Relaxed structures from a DFT study of cyclo[C(CF3)CHC(CF3)OSiO] adsorbed on Rh(111)

They can include metastable forms and reference structures, such as a clean host or a free molecule. Learned potentials proposed many of the starting structures, and made any amorphous part.

A slab (C5F6HO2Rh100Si), relaxed in rev-vdW-DF2 with the first 50 atoms held:
115
Lattice="13.4753 0 0 -6.7377 11.67 0 0 0 25" pbc="T T F"
Rh 0 1.556 6
Rh 2.695 1.556 6
Rh 5.39 1.556 6
Rh 8.085 1.556 6
Rh 10.78 1.556 6
Rh -1.347 3.89 6
Rh 1.348 3.89 6
Rh 4.043 3.89 6
Rh 6.738 3.89 6
Rh 9.433 3.89 6
Rh -2.695 6.224 6
Rh 0 6.224 6
Rh 2.695 6.224 6
Rh 5.39 6.224 6
Rh 8.085 6.224 6
Rh -4.043 8.558 6
Rh -1.347 8.558 6
Rh 1.348 8.558 6
Rh 4.043 8.558 6
Rh 6.738 8.558 6
Rh -5.39 10.892 6
Rh -2.695 10.892 6
Rh 0 10.892 6
Rh 2.695 10.892 6
Rh 5.39 10.892 6
Rh 1.348 0.778 8.2
Rh 4.043 0.778 8.2
Rh 6.738 0.778 8.2
Rh 9.433 0.778 8.2
Rh 12.128 0.778 8.2
Rh 0 3.112 8.2
Rh 2.695 3.112 8.2
Rh 5.39 3.112 8.2
Rh 8.085 3.112 8.2
Rh 10.78 3.112 8.2
Rh -1.347 5.446 8.2
Rh 1.348 5.446 8.2
Rh 4.043 5.446 8.2
Rh 6.738 5.446 8.2
Rh 9.433 5.446 8.2
Rh -2.695 7.78 8.2
Rh 0 7.78 8.2
Rh 2.695 7.78 8.2
Rh 5.39 7.78 8.2
Rh 8.085 7.78 8.2
Rh -4.043 10.114 8.2
Rh -1.347 10.114 8.2
Rh 1.348 10.114 8.2
Rh 4.043 10.114 8.2
Rh 6.738 10.114 8.2
Rh 2.688 4.651 10.334
Rh -1.346 2.339 10.361
Rh 1.344 2.34 10.364
Rh 4.042 2.332 10.357
Rh 6.735 2.336 10.357
Rh 9.432 2.336 10.356
Rh -2.693 4.672 10.363
Rh 0.003 4.676 10.374
Rh 5.384 4.677 10.364
Rh 8.084 4.671 10.36
Rh -4.039 7.002 10.365
Rh -1.336 6.997 10.375
Rh 1.351 6.998 10.36
Rh 4.051 7.027 10.359
Rh 6.733 7.003 10.366
Rh -2.688 9.328 10.365
Rh 0.019 9.321 10.391
Rh 2.706 9.33 10.369
Rh 5.377 9.329 10.382
Rh 8.078 9.334 10.363
Rh -4.046 11.667 10.359
Rh -1.347 11.665 10.356
Rh 1.349 11.666 10.363
Rh 4.043 11.668 10.357
Rh 6.732 11.666 10.363
Rh -0.004 1.548 12.532
Rh 2.695 1.549 12.529
Rh 5.391 1.554 12.527
Rh 8.081 1.566 12.524
Rh 10.784 1.568 12.524
Rh -1.351 3.884 12.54
Rh 1.347 3.867 12.537
Rh 4.047 3.87 12.528
Rh 6.74 3.89 12.528
Rh 9.428 3.889 12.529
Rh -2.702 6.222 12.538
Rh 2.755 6.174 12.472
Rh 5.396 6.227 12.543
Rh 8.088 6.222 12.534
Rh -4.055 8.56 12.532
Rh -1.371 8.569 12.535
Rh 6.73 8.553 12.536
Rh -5.391 10.891 12.531
Rh -2.703 10.895 12.529
Rh -0.019 10.907 12.526
Rh 2.702 10.925 12.519
Rh 5.394 10.895 12.531
Rh 1.347 8.61 12.56
Rh -0.04 6.214 12.668
Rh 4.015 8.561 12.754
Si 1.469 6.584 14.339
O 1.92 8.232 14.731
C 3.352 8.43 14.78
F 2.833 10.765 15.144
C 4.07 7.303 15.422
H 5.133 7.445 15.621
C 3.561 9.707 15.609
F 4.862 10.079 15.628
O 2.161 5.842 15.698
F 4.203 3.925 15.83
C 3.472 6.175 15.878
C 4.237 5.07 16.569
F 5.534 5.395 16.756
F 3.173 9.527 16.892
F 3.697 4.781 17.773

A slab (C5F6HO2Rh100Si), relaxed in rev-vdW-DF2 with the first 50 atoms held:
115
Lattice="13.4753 0 0 -6.7377 11.67 0 0 0 25" pbc="T T F"
Rh 0 1.556 6
Rh 2.695 1.556 6
Rh 5.39 1.556 6
Rh 8.085 1.556 6
Rh 10.78 1.556 6
Rh -1.347 3.89 6
Rh 1.348 3.89 6
Rh 4.043 3.89 6
Rh 6.738 3.89 6
Rh 9.433 3.89 6
Rh -2.695 6.224 6
Rh 0 6.224 6
Rh 2.695 6.224 6
Rh 5.39 6.224 6
Rh 8.085 6.224 6
Rh -4.043 8.558 6
Rh -1.347 8.558 6
Rh 1.348 8.558 6
Rh 4.043 8.558 6
Rh 6.738 8.558 6
Rh -5.39 10.892 6
Rh -2.695 10.892 6
Rh 0 10.892 6
Rh 2.695 10.892 6
Rh 5.39 10.892 6
Rh 1.348 0.778 8.2
Rh 4.043 0.778 8.2
Rh 6.738 0.778 8.2
Rh 9.433 0.778 8.2
Rh 12.128 0.778 8.2
Rh 0 3.112 8.2
Rh 2.695 3.112 8.2
Rh 5.39 3.112 8.2
Rh 8.085 3.112 8.2
Rh 10.78 3.112 8.2
Rh -1.347 5.446 8.2
Rh 1.348 5.446 8.2
Rh 4.043 5.446 8.2
Rh 6.738 5.446 8.2
Rh 9.433 5.446 8.2
Rh -2.695 7.78 8.2
Rh 0 7.78 8.2
Rh 2.695 7.78 8.2
Rh 5.39 7.78 8.2
Rh 8.085 7.78 8.2
Rh -4.043 10.114 8.2
Rh -1.347 10.114 8.2
Rh 1.348 10.114 8.2
Rh 4.043 10.114 8.2
Rh 6.738 10.114 8.2
Rh -5.38 9.347 10.323
Rh -2.692 9.336 10.35
Rh 2.695 9.345 10.337
Rh 2.692 0.001 10.353
Rh 5.396 0.008 10.354
Rh 8.095 0.003 10.366
Rh 1.342 2.328 10.361
Rh 4.045 2.342 10.359
Rh 9.433 2.337 10.368
Rh 12.124 2.33 10.364
Rh 6.742 2.353 10.366
Rh -0.003 4.666 10.356
Rh 2.696 4.668 10.355
Rh 5.392 4.685 10.385
Rh 8.083 4.685 10.38
Rh 10.774 4.669 10.36
Rh -1.355 7.001 10.359
Rh 1.352 7.003 10.359
Rh 4.06 6.992 10.386
Rh 6.728 6.986 10.362
Rh 9.416 6.995 10.379
Rh 0.003 9.339 10.353
Rh 5.394 9.324 10.372
Rh 4.056 11.659 10.385
Rh 6.716 11.655 10.389
Rh -0.005 1.55 12.541
Rh 2.702 1.558 12.525
Rh 5.396 1.554 12.528
Rh 8.084 1.561 12.532
Rh 10.784 1.552 12.542
Rh -1.349 3.888 12.529
Rh 1.329 3.872 12.524
Rh 4.024 3.87 12.531
Rh 6.738 3.875 12.53
Rh 9.436 3.897 12.537
Rh -2.694 6.216 12.529
Rh -0.017 6.22 12.524
Rh 2.647 6.202 12.528
Rh 3.974 8.528 12.521
Rh -3.984 8.587 12.507
Rh -1.334 8.561 12.521
Rh 1.337 8.561 12.523
Rh 6.841 8.555 12.451
Rh -5.351 10.92 12.515
Rh -2.675 10.904 12.523
Rh 0.002 10.895 12.527
Rh 2.681 10.896 12.532
Rh 8.078 6.28 12.719
Rh 5.397 10.871 12.73
Rh 5.314 6.184 12.832
Si 5.467 9.059 14.316
C 7.458 6.979 14.648
O 7.126 8.373 14.604
C 6.296 6.084 14.761
C 4.958 6.569 14.955
H 6.515 5.062 15.086
O 4.681 7.889 15.286
F 2.689 5.967 15.422
F 4.184 4.361 15.46
F -3.868 7.571 15.524
C 3.981 5.68 15.715
C 8.519 6.797 15.733
F 8.923 5.508 15.813
F 8.017 7.138 16.95
F 4.135 5.855 17.047

A slab (C5F6HO2Rh100Si), relaxed in rev-vdW-DF2 with the first 50 atoms held:
115
Lattice="13.4753 0 0 -6.7377 11.67 0 0 0 25" pbc="T T F"
Rh 0 1.556 6
Rh 2.695 1.556 6
Rh 5.39 1.556 6
Rh 8.085 1.556 6
Rh 10.78 1.556 6
Rh -1.347 3.89 6
Rh 1.348 3.89 6
Rh 4.043 3.89 6
Rh 6.738 3.89 6
Rh 9.433 3.89 6
Rh -2.695 6.224 6
Rh 0 6.224 6
Rh 2.695 6.224 6
Rh 5.39 6.224 6
Rh 8.085 6.224 6
Rh -4.043 8.558 6
Rh -1.347 8.558 6
Rh 1.348 8.558 6
Rh 4.043 8.558 6
Rh 6.738 8.558 6
Rh -5.39 10.892 6
Rh -2.695 10.892 6
Rh 0 10.892 6
Rh 2.695 10.892 6
Rh 5.39 10.892 6
Rh 1.348 0.778 8.2
Rh 4.043 0.778 8.2
Rh 6.738 0.778 8.2
Rh 9.433 0.778 8.2
Rh 12.128 0.778 8.2
Rh 0 3.112 8.2
Rh 2.695 3.112 8.2
Rh 5.39 3.112 8.2
Rh 8.085 3.112 8.2
Rh 10.78 3.112 8.2
Rh -1.347 5.446 8.2
Rh 1.348 5.446 8.2
Rh 4.043 5.446 8.2
Rh 6.738 5.446 8.2
Rh 9.433 5.446 8.2
Rh -2.695 7.78 8.2
Rh 0 7.78 8.2
Rh 2.695 7.78 8.2
Rh 5.39 7.78 8.2
Rh 8.085 7.78 8.2
Rh -4.043 10.114 8.2
Rh -1.347 10.114 8.2
Rh 1.348 10.114 8.2
Rh 4.043 10.114 8.2
Rh 6.738 10.114 8.2
Rh 10.779 4.627 10.323
Rh -1.317 7.014 10.322
Rh 9.423 7.013 10.333
Rh 0.001 0.002 10.365
Rh 2.694 0 10.363
Rh 5.388 0 10.364
Rh 8.087 0.005 10.366
Rh 10.78 0.012 10.367
Rh -1.35 2.341 10.374
Rh 1.343 2.341 10.366
Rh 4.042 2.336 10.357
Rh 6.741 2.339 10.362
Rh 9.433 2.347 10.374
Rh -0.008 4.677 10.382
Rh 2.689 4.671 10.366
Rh 5.395 4.672 10.364
Rh 8.105 4.665 10.386
Rh 1.33 6.994 10.387
Rh 4.034 7.001 10.364
Rh 6.745 6.999 10.373
Rh -5.377 9.33 10.386
Rh -2.7 9.331 10.383
Rh -0.006 9.334 10.364
Rh 2.69 9.333 10.364
Rh 5.395 9.335 10.367
Rh -2.686 6.226 12.337
Rh 10.771 1.547 12.531
Rh 0.002 1.554 12.531
Rh 2.696 1.564 12.531
Rh 5.389 1.561 12.53
Rh 8.087 1.57 12.539
Rh 1.36 3.893 12.533
Rh 4.05 3.893 12.53
Rh 6.743 3.886 12.534
Rh 2.683 6.225 12.538
Rh 5.374 6.229 12.534
Rh 8.055 6.221 12.545
Rh -1.323 8.582 12.535
Rh 1.339 8.557 12.537
Rh 4.035 8.561 12.532
Rh 6.721 8.566 12.54
Rh -5.391 10.902 12.54
Rh -2.694 10.909 12.541
Rh 0.009 10.912 12.531
Rh 2.692 10.887 12.534
Rh 5.385 10.894 12.531
Rh -1.357 3.905 12.604
Rh 9.473 3.933 12.743
Rh -4.054 8.581 12.705
Rh -0.054 6.207 12.763
Si -3.237 7.18 14.357
C -1.789 4.62 14.569
C 10.18 4.575 14.702
C -0.985 5.892 14.719
O 9.506 5.785 15.018
H -1.31 3.766 15.073
O -1.691 7.072 15.07
F 10.274 2.325 15.53
F 0.908 4.652 15.518
F 8.373 3.396 15.748
C 9.713 3.548 15.745
C 0.141 5.753 15.755
F 0.955 6.829 15.773
F 10.081 3.933 16.991
F -0.37 5.611 17.002

A slab (C5F6HO2Rh100Si), relaxed in rev-vdW-DF2 with the first 50 atoms held:
115
Lattice="13.4753 0 0 -6.7377 11.67 0 0 0 25" pbc="T T F"
Rh 0 1.556 6
Rh 2.695 1.556 6
Rh 5.39 1.556 6
Rh 8.085 1.556 6
Rh 10.78 1.556 6
Rh -1.347 3.89 6
Rh 1.348 3.89 6
Rh 4.043 3.89 6
Rh 6.738 3.89 6
Rh 9.433 3.89 6
Rh -2.695 6.224 6
Rh 0 6.224 6
Rh 2.695 6.224 6
Rh 5.39 6.224 6
Rh 8.085 6.224 6
Rh -4.043 8.558 6
Rh -1.347 8.558 6
Rh 1.348 8.558 6
Rh 4.043 8.558 6
Rh 6.738 8.558 6
Rh -5.39 10.892 6
Rh -2.695 10.892 6
Rh 0 10.892 6
Rh 2.695 10.892 6
Rh 5.39 10.892 6
Rh 1.348 0.778 8.2
Rh 4.043 0.778 8.2
Rh 6.738 0.778 8.2
Rh 9.433 0.778 8.2
Rh 12.128 0.778 8.2
Rh 0 3.112 8.2
Rh 2.695 3.112 8.2
Rh 5.39 3.112 8.2
Rh 8.085 3.112 8.2
Rh 10.78 3.112 8.2
Rh -1.347 5.446 8.2
Rh 1.348 5.446 8.2
Rh 4.043 5.446 8.2
Rh 6.738 5.446 8.2
Rh 9.433 5.446 8.2
Rh -2.695 7.78 8.2
Rh 0 7.78 8.2
Rh 2.695 7.78 8.2
Rh 5.39 7.78 8.2
Rh 8.085 7.78 8.2
Rh -4.043 10.114 8.2
Rh -1.347 10.114 8.2
Rh 1.348 10.114 8.2
Rh 4.043 10.114 8.2
Rh 6.738 10.114 8.2
Rh -5.379 9.347 10.323
Rh -2.692 9.336 10.35
Rh 2.695 9.345 10.337
Rh 2.692 0.001 10.353
Rh 5.396 0.008 10.354
Rh 8.096 0.003 10.366
Rh 1.342 2.328 10.361
Rh 4.045 2.342 10.359
Rh 9.434 2.337 10.368
Rh 12.124 2.33 10.364
Rh 6.742 2.353 10.366
Rh -0.003 4.666 10.356
Rh 2.696 4.668 10.356
Rh 5.393 4.685 10.386
Rh 8.083 4.685 10.381
Rh 10.774 4.669 10.361
Rh -1.355 7.001 10.359
Rh 1.352 7.003 10.359
Rh 4.06 6.992 10.386
Rh 6.728 6.986 10.362
Rh 9.416 6.995 10.379
Rh 0.003 9.339 10.353
Rh 5.394 9.324 10.373
Rh 4.057 11.659 10.385
Rh 6.716 11.656 10.389
Rh -0.005 1.55 12.541
Rh 2.702 1.558 12.526
Rh 5.396 1.554 12.528
Rh 8.084 1.561 12.532
Rh 10.784 1.552 12.543
Rh -1.349 3.888 12.529
Rh 1.329 3.872 12.524
Rh 4.024 3.87 12.531
Rh 6.738 3.876 12.53
Rh 9.436 3.897 12.537
Rh -2.695 6.216 12.529
Rh -0.016 6.22 12.524
Rh 2.646 6.202 12.529
Rh 3.974 8.528 12.521
Rh -3.984 8.587 12.507
Rh -1.334 8.561 12.522
Rh 1.337 8.561 12.523
Rh 6.841 8.555 12.451
Rh -5.351 10.92 12.515
Rh -2.675 10.904 12.523
Rh 0.002 10.895 12.527
Rh 2.681 10.896 12.532
Rh 8.078 6.28 12.721
Rh 5.397 10.872 12.731
Rh 5.314 6.184 12.834
Si 5.47 9.064 14.316
C 7.458 6.983 14.649
O 7.126 8.377 14.605
C 6.295 6.088 14.763
C 4.958 6.574 14.957
H 6.513 5.066 15.089
O 4.68 7.895 15.282
F 2.689 5.973 15.426
F 4.183 4.367 15.468
F -3.869 7.574 15.528
C 3.981 5.686 15.719
C 8.518 6.801 15.735
F 8.92 5.511 15.814
F 8.013 7.141 16.951
F 4.136 5.865 17.05
